Relaxed surfaces of IrO2 (P42/mnm)

Miller indices refer to the conventional cell with roughly a = 4.5 Å, c = 3.2 Å. A slab's termination, or an adsorbate's site, needn't be the most stable one. Unless it was free, the lattice is the bulk crystal's, which may come from another functional.

A (110) slab (6 Ir and 12 O atoms), relaxed in RPBE:
18
Lattice="3.1923 0 0 0 6.4574 0 0 0 23.2543" pbc="T T F"
O 0 0 7.177
O 1.596 2.002 8.3
O 1.596 4.456 8.3
Ir 1.596 0 8.354
Ir 0 3.229 8.433
O 0 0 9.625
O 0 3.229 10.384
Ir 0 0 11.627
O 1.596 1.239 11.627
Ir 1.596 3.229 11.627
O 1.596 5.219 11.627
O 0 3.229 12.871
O 0 0 13.629
Ir 0 3.229 14.821
Ir 1.596 0 14.9
O 1.596 2.002 14.954
O 1.596 4.456 14.954
O 0 0 16.078

A (110) slab with CO added as an adsorbate (1 C, 12 Ir and 25 O atoms), relaxed in RPBE with the first 22 atoms held:
38
Lattice="6.3846 0 0 0 6.4574 0 0 0 23.2543" pbc="T T F"
O 0 0 5.927
O 3.192 0 5.927
O 1.596 2.002 7.05
O 4.788 2.002 7.05
O 1.596 4.456 7.05
O 4.788 4.456 7.05
Ir 1.596 0 7.104
Ir 4.788 0 7.104
Ir 0 3.229 7.183
Ir 3.192 3.229 7.183
O 0 0 8.375
O 3.192 0 8.375
O 0 3.229 9.134
O 3.192 3.229 9.134
Ir 0 0 10.377
Ir 3.192 0 10.377
O 1.596 1.239 10.377
O 4.788 1.239 10.377
Ir 1.596 3.229 10.377
Ir 4.788 3.229 10.377
O 1.596 5.219 10.377
O 4.788 5.219 10.377
O 0 3.229 11.643
O 3.192 3.226 11.592
O 0 0 12.375
O 3.193 0 12.372
Ir 3.193 3.229 13.524
Ir 1.599 0 13.635
Ir 4.787 0 13.635
O 1.626 1.983 13.656
O 4.76 1.983 13.657
Ir 0.001 3.229 13.739
O 1.626 4.475 13.656
O 4.759 4.475 13.657
O 0.001 0.001 14.821
O 3.193 0 14.822
C 0.001 3.228 15.603
O 0.002 3.227 16.755

A (110) slab with OH added as an adsorbate (1 H, 12 Ir and 25 O atoms), relaxed in RPBE with the first 22 atoms held:
38
Lattice="6.3846 0 0 0 6.4574 0 0 0 23.2543" pbc="T T F"
O 0 0 5.927
O 3.192 0 5.927
O 1.596 2.002 7.05
O 4.788 2.002 7.05
O 1.596 4.456 7.05
O 4.788 4.456 7.05
Ir 1.596 0 7.104
Ir 4.788 0 7.104
Ir 0 3.229 7.183
Ir 3.192 3.229 7.183
O 0 0 8.375
O 3.192 0 8.375
O 0 3.229 9.134
O 3.192 3.229 9.134
Ir 0 0 10.377
Ir 3.192 0 10.377
O 1.596 1.239 10.377
O 4.788 1.239 10.377
Ir 1.596 3.229 10.377
Ir 4.788 3.229 10.377
O 1.596 5.219 10.377
O 4.788 5.219 10.377
O 0 3.215 11.625
O 3.192 3.217 11.61
O 0 0.01 12.37
O 3.192 0.013 12.37
Ir 1.596 0.008 13.63
Ir 4.788 0.008 13.63
Ir 3.192 3.231 13.555
O 1.601 4.468 13.63
O 4.784 4.468 13.631
O 1.597 2.002 13.665
O 4.788 2.002 13.665
Ir 0 3.241 13.685
O 0 6.419 14.807
O 3.192 6.455 14.808
O 0.001 3.255 15.632
H 6.382 4.185 15.933

A (110) slab with O added as an adsorbate (12 Ir and 25 O atoms), relaxed in RPBE with the first 22 atoms held:
37
Lattice="6.3846 0 0 0 6.4574 0 0 0 23.2543" pbc="T T F"
O 0 0 5.927
O 3.192 0 5.927
O 1.596 2.002 7.05
O 4.788 2.002 7.05
O 1.596 4.456 7.05
O 4.788 4.456 7.05
Ir 1.596 0 7.104
Ir 4.788 0 7.104
Ir 0 3.229 7.183
Ir 3.192 3.229 7.183
O 0 0 8.375
O 3.192 0 8.375
O 0 3.229 9.134
O 3.192 3.229 9.134
Ir 0 0 10.377
Ir 3.192 0 10.377
O 1.596 1.239 10.377
O 4.788 1.239 10.377
Ir 1.596 3.229 10.377
Ir 4.788 3.229 10.377
O 1.596 5.219 10.377
O 4.788 5.219 10.377
O 3.192 3.231 11.602
O 0 3.228 11.653
O 0 0.001 12.36
O 3.192 0 12.366
Ir 3.192 3.228 13.538
Ir 1.593 0 13.619
Ir 4.791 0 13.618
O 1.596 1.998 13.625
O 4.789 1.998 13.624
O 1.594 4.458 13.622
O 4.791 4.457 13.622
Ir 0 3.229 13.734
O -0.001 0 14.789
O 3.192 6.455 14.795
O 6.383 3.227 15.504

A (110) slab with H added as an adsorbate (1 H, 12 Ir and 24 O atoms), relaxed in RPBE with the first 22 atoms held:
37
Lattice="6.3846 0 0 0 6.4574 0 0 0 23.2543" pbc="T T F"
O 0 0 5.927
O 3.192 0 5.927
O 1.596 2.002 7.05
O 4.788 2.002 7.05
O 1.596 4.456 7.05
O 4.788 4.456 7.05
Ir 1.596 0 7.104
Ir 4.788 0 7.104
Ir 0 3.229 7.183
Ir 3.192 3.229 7.183
O 0 0 8.375
O 3.192 0 8.375
O 0 3.229 9.134
O 3.192 3.229 9.134
Ir 0 0 10.377
Ir 3.192 0 10.377
O 1.596 1.239 10.377
O 4.788 1.239 10.377
Ir 1.596 3.229 10.377
Ir 4.788 3.229 10.377
O 1.596 5.219 10.377
O 4.788 5.219 10.377
O 0 3.213 11.621
O 3.192 3.214 11.622
O 0 0.012 12.403
O 3.192 0.014 12.376
Ir 1.632 0.02 13.643
Ir 4.752 0.02 13.643
Ir 0 3.257 13.579
Ir 3.192 3.252 13.582
O 1.596 2.021 13.742
O 4.788 2.021 13.742
O 1.599 4.479 13.726
O 4.785 4.479 13.726
O 3.192 0.019 14.845
O 0 6.403 14.966
H 0 0.703 15.579

A (110) slab with H added as an adsorbate (1 H, 12 Ir and 24 O atoms), relaxed in RPBE with the first 22 atoms held:
37
Lattice="6.3846 0 0 0 6.4574 0 0 0 23.2543" pbc="T T F"
O 0 0 5.927
O 3.192 0 5.927
O 1.596 2.002 7.05
O 4.788 2.002 7.05
O 1.596 4.456 7.05
O 4.788 4.456 7.05
Ir 1.596 0 7.104
Ir 4.788 0 7.104
Ir 0 3.229 7.183
Ir 3.192 3.229 7.183
O 0 0 8.375
O 3.192 0 8.375
O 0 3.229 9.134
O 3.192 3.229 9.134
Ir 0 0 10.377
Ir 3.192 0 10.377
O 1.596 1.239 10.377
O 4.788 1.239 10.377
Ir 1.596 3.229 10.377
Ir 4.788 3.229 10.377
O 1.596 5.219 10.377
O 4.788 5.219 10.377
O 0 3.229 11.62
O 3.192 3.229 11.621
O 0 0 12.402
O 3.192 0 12.386
Ir 1.64 0 13.646
Ir 4.745 0 13.646
Ir 0 3.229 13.578
Ir 3.193 3.229 13.58
O 1.602 2 13.733
O 4.783 2 13.733
O 1.602 4.457 13.733
O 4.783 4.457 13.733
O 0 0 14.896
O 3.192 0 14.858
H 0 0 15.864
